Relaxed structures: R-3m Ca2AsI(10-14) on P63/mmc Na3As(0001)

4 cells of Ca2AsI(10-14) on 7 of Na3As(0001), with [1-210] along [1-100]; the film is strained by −0.7% and −2.1% in the plane and +0.9% along its normal. The learned potential PET-MAD placed the film on the substrate, for up to three pairs of terminations. DFT then relaxed up to 6 Å on each side of the interface, with the rest of the substrate held and the rest of the film rigid, and the same atoms of each slab alone.

The interface (59 As, 48 Ca, 24 I and 105 Na atoms), relaxed in r2SCAN+rVV10:
236
Lattice="0 8.6788 0 -17.5375 -4.3394 0 0 0 53.76" pbc="T T F"
Na -17.535 -1.445 7.324
Na -12.525 -1.445 7.324
Na -7.514 -1.445 7.324
Na -15.03 2.894 7.324
Na -10.02 2.894 7.324
Na -5.009 2.894 7.324
Na -2.503 7.234 7.324
As -15.032 -2.895 8.753
Na -15.031 -0.002 8.833
Na -10.02 -0.002 8.833
Na -5.009 -0.002 8.833
As -12.526 1.444 8.753
As -7.516 1.444 8.753
As -2.505 1.444 8.753
Na -12.525 4.338 8.833
Na -7.515 4.338 8.833
Na -2.504 4.338 8.833
As -10.021 5.784 8.753
As -5.01 5.784 8.753
As 0 5.784 8.753
Na 0.001 8.677 8.833
Na -12.533 -1.451 10.32
Na -7.522 -1.451 10.32
Na -15.038 2.888 10.32
Na -10.027 2.888 10.32
Na -5.016 2.888 10.32
Na -0.006 2.888 10.32
Na -2.511 7.228 10.32
Na -15.045 -2.895 11.738
Na -12.539 1.445 11.738
Na -7.529 1.445 11.738
Na -2.518 1.445 11.738
Na -10.034 5.784 11.738
Na -5.023 5.784 11.738
Na -0.012 5.784 11.738
As -12.527 -1.446 13.257
As -7.516 -1.446 13.257
Na -15.032 0 13.257
Na -10.021 0 13.257
Na -5.011 0 13.257
Na 0 0 13.257
As -15.032 2.893 13.257
As -10.021 2.893 13.257
As -5.011 2.893 13.257
As 0 2.893 13.257
Na -12.527 4.339 13.257
Na -7.516 4.339 13.257
Na -2.505 4.339 13.257
As -2.505 7.232 13.257
Na -15.032 -2.893 14.767
Na -12.527 1.446 14.767
Na -7.516 1.446 14.767
Na -2.505 1.447 14.767
Na -10.021 5.786 14.767
Na -5.011 5.786 14.767
Na 0 5.786 14.767
Na -12.527 -1.446 16.212
Na -7.516 -1.446 16.212
Na -15.032 2.893 16.212
Na -10.021 2.893 16.212
Na -5.011 2.893 16.212
Na 0 2.893 16.212
Na -2.505 7.232 16.212
As -15.032 -2.893 17.721
Na -15.032 0 17.721
Na -10.021 0 17.721
Na -5.011 0 17.721
Na 0 0 17.721
As -12.527 1.446 17.721
As -7.516 1.446 17.721
As -2.505 1.447 17.721
Na -12.527 4.339 17.721
Na -7.516 4.339 17.721
Na -2.505 4.339 17.721
As -10.021 5.786 17.721
As -5.011 5.786 17.721
As 0 5.786 17.721
Na -12.527 -1.446 19.232
Na -7.516 -1.446 19.232
Na -15.032 2.893 19.232
Na -10.021 2.893 19.232
Na -5.011 2.893 19.232
Na 0 2.893 19.232
Na -2.505 7.232 19.232
Na -15.032 -2.893 20.676
Na -12.527 1.446 20.676
Na -7.516 1.446 20.676
Na -2.505 1.447 20.676
Na -10.021 5.786 20.676
Na -5.011 5.786 20.676
Na 0 5.786 20.676
As -12.527 -1.446 22.186
As -7.516 -1.446 22.186
Na -15.032 0 22.186
Na -10.021 0 22.186
Na -5.011 0 22.186
Na 0 0 22.186
As -15.032 2.893 22.186
As -10.021 2.893 22.186
As -5.011 2.893 22.186
As 0 2.893 22.186
Na -12.527 4.339 22.186
Na -7.516 4.339 22.186
Na -2.505 4.339 22.186
As -2.505 7.232 22.186
Na -7.461 1.392 23.712
Na -2.642 1.523 23.658
Na -12.695 1.647 23.698
Na -9.954 5.59 23.653
Na 0 5.578 23.692
Na -14.859 -2.72 23.789
Na -4.988 5.904 23.775
Na -11.802 -0.948 24.99
Na -7.701 -1.456 25.104
Na -0.01 2.49 25.133
Na -5.188 2.974 25.106
Na -2.174 7.478 25.108
Na -9.921 2.583 25.201
Na -15.504 3.106 25.163
Na -12.514 4.543 25.873
Na -2.535 4.484 26.266
Na -14.965 0.022 26.364
Na -5.006 -0.026 26.526
As -10.087 5.918 26.527
As -17.485 1.419 26.621
As -12.394 1.516 26.608
As -2.54 1.467 26.564
As -5.1 5.771 26.731
As -7.428 1.444 26.784
As -15.18 -2.886 26.898
Na -7.631 4.31 26.914
Na -0.075 8.582 27.444
Na -9.984 0.087 27.538
Na -12.685 -1.511 27.832
Na -7.581 -1.43 27.925
Na -4.691 3.022 27.898
Na -0.454 3.051 27.909
Na -14.189 3.261 27.907
Na -10.416 3.455 28.074
Na -2.709 7.398 28.135
Ca -16.533 1.33 29.477
Ca -7.395 1.467 29.815
Ca -15.954 -2.944 30.154
As -0.432 7.91 30.416
As -9.047 -0.77 30.516
As -9.114 3.573 30.625
I -4.785 -0.776 30.662
I -13.548 -0.735 30.71
As -0.331 3.507 30.666
I -13.508 3.59 30.794
Ca -7.225 5.68 30.763
Ca -2.244 1.392 30.892
I -4.816 3.502 30.861
Ca -10.966 5.772 30.933
Ca -11.02 1.367 30.972
Ca -2.254 5.64 31.034
Ca -0.449 7.874 33.429
Ca -9.246 -0.74 33.527
Ca -9.269 3.524 33.567
Ca -0.438 3.548 33.568
I -15.54 -2.969 33.779
As -11.157 1.38 33.82
As -2.334 1.367 33.801
As -11.119 5.741 33.808
As -2.368 5.719 33.836
I -15.538 1.393 33.875
I -6.771 1.381 33.875
I -6.773 5.727 33.89
Ca -13.06 -0.787 34.072
Ca -4.249 -0.76 34.069
Ca -4.24 3.51 34.108
Ca -13.05 3.562 34.085
Ca -11.329 1.38 36.72
Ca -2.56 1.38 36.72
Ca -11.329 5.719 36.72
Ca -2.56 5.719 36.72
As -13.215 -0.786 36.971
I -8.831 -0.789 36.971
As -4.447 -0.786 36.971
As -13.215 3.553 36.971
I -8.831 3.55 36.971
As -4.447 3.553 36.971
I -0.062 3.55 36.971
I -0.062 7.89 36.971
Ca -15.103 -2.955 37.219
Ca -15.103 1.385 37.219
Ca -6.334 1.385 37.219
Ca -6.334 5.724 37.219
Ca -13.416 -0.79 39.877
Ca -4.648 -0.79 39.877
Ca -13.416 3.55 39.877
Ca -4.648 3.55 39.877
As -15.303 -2.956 40.127
As -15.303 1.384 40.127
I -10.918 1.381 40.127
As -6.534 1.384 40.127
I -2.15 1.381 40.127
I -10.918 5.72 40.127
As -6.534 5.723 40.127
I -2.15 5.72 40.127
Ca -17.19 -0.785 40.375
Ca -8.421 -0.785 40.375
Ca -17.19 3.554 40.375
Ca -8.421 3.554 40.375
Ca -15.509 -2.957 43.045
Ca -15.509 1.382 43.045
Ca -6.74 1.382 43.045
Ca -6.74 5.721 43.045
I -13.018 -0.789 43.221
I -4.249 -0.789 43.221
I -13.018 3.551 43.221
I -4.249 3.551 43.221
As -17.395 -0.786 43.261
As -8.626 -0.786 43.261
As -17.395 3.553 43.261
As -8.626 3.553 43.261
Ca -10.515 1.383 43.5
Ca -1.746 1.383 43.5
Ca -10.515 5.723 43.5
Ca -1.746 5.723 43.5
Ca -8.858 -0.785 46.15
Ca -8.858 3.554 46.15
Ca -0.089 3.554 46.15
Ca -0.089 7.893 46.15
Ca -12.54 -0.785 46.45
Ca -3.772 -0.785 46.45
As -10.747 1.384 46.407
As -1.978 1.385 46.407
Ca -12.54 3.554 46.45
Ca -3.772 3.554 46.45
As -10.747 5.724 46.407
As -1.978 5.724 46.407
I -15.078 -2.959 46.479
I -15.078 1.381 46.479
I -6.309 1.381 46.479
I -6.309 5.72 46.479

The strained slab of R-3m Ca2AsI(10-14) alone (24 As, 48 Ca and 24 I atoms), relaxed in r2SCAN+rVV10:
96
Lattice="0 8.6788 0 -17.5375 -4.3394 0 0 0 30.24" pbc="T T F"
Ca -15.977 -2.954 7.228
I -13.444 -0.79 7.189
I -4.677 -0.788 7.19
Ca -15.977 1.385 7.229
Ca -7.21 1.384 7.226
I -13.444 3.55 7.188
I -4.677 3.549 7.195
Ca -7.209 5.724 7.228
As -8.999 -0.785 7.263
As -8.999 3.553 7.263
As -0.232 3.553 7.264
As -0.232 7.893 7.263
Ca -10.889 1.384 7.517
Ca -2.12 1.384 7.517
Ca -10.888 5.724 7.516
Ca -2.121 5.724 7.517
Ca -9.238 -0.787 10.172
Ca -9.238 3.552 10.172
Ca -0.469 3.553 10.172
Ca -0.469 7.891 10.172
I -15.505 1.38 10.448
As -11.125 1.383 10.407
As -2.356 1.383 10.407
As -11.125 5.722 10.406
As -2.357 5.722 10.407
I -15.506 -2.959 10.457
I -6.737 1.38 10.451
I -6.737 5.72 10.456
Ca -13.013 -0.787 10.624
Ca -4.244 -0.787 10.624
Ca -13.013 3.552 10.624
Ca -4.244 3.552 10.623
Ca -11.333 1.381 13.293
Ca -2.564 1.381 13.293
Ca -11.333 5.72 13.293
Ca -2.564 5.72 13.293
As -13.219 -0.785 13.544
I -8.835 -0.789 13.544
As -4.45 -0.785 13.544
As -13.219 3.554 13.544
I -8.835 3.551 13.544
As -4.45 3.554 13.544
I -0.066 3.551 13.544
I -0.066 7.89 13.544
Ca -15.107 -2.954 13.791
Ca -15.107 1.385 13.791
Ca -6.338 1.385 13.791
Ca -6.338 5.725 13.791
Ca -13.42 -0.789 16.449
Ca -4.651 -0.789 16.449
Ca -13.42 3.55 16.449
Ca -4.651 3.55 16.449
As -15.306 -2.955 16.7
As -15.306 1.384 16.7
I -10.922 1.381 16.7
As -6.537 1.384 16.7
I -2.153 1.381 16.7
I -10.922 5.721 16.7
As -6.537 5.724 16.7
I -2.153 5.721 16.7
Ca -17.194 -0.784 16.947
Ca -8.425 -0.784 16.947
Ca -17.194 3.555 16.947
Ca -8.425 3.555 16.947
Ca -15.512 -2.957 19.617
Ca -15.512 1.383 19.617
Ca -6.744 1.383 19.617
Ca -6.744 5.722 19.617
As -17.398 -0.786 19.834
I -13.021 -0.788 19.794
As -8.63 -0.786 19.834
I -4.253 -0.788 19.794
As -17.398 3.554 19.834
I -13.021 3.551 19.794
As -8.63 3.554 19.834
I -4.253 3.551 19.794
Ca -10.519 1.384 20.072
Ca -1.75 1.384 20.072
Ca -10.519 5.723 20.072
Ca -1.75 5.723 20.072
Ca -8.861 -0.785 22.723
Ca -8.861 3.554 22.723
Ca -0.093 3.554 22.723
Ca -0.093 7.894 22.723
Ca -12.544 -0.785 23.022
Ca -3.775 -0.785 23.022
As -10.751 1.385 22.98
As -1.982 1.385 22.98
Ca -12.544 3.554 23.022
Ca -3.775 3.554 23.022
As -10.751 5.724 22.98
As -1.982 5.724 22.98
I -15.082 -2.958 23.052
I -15.082 1.381 23.052
I -6.313 1.381 23.052
I -6.313 5.72 23.052
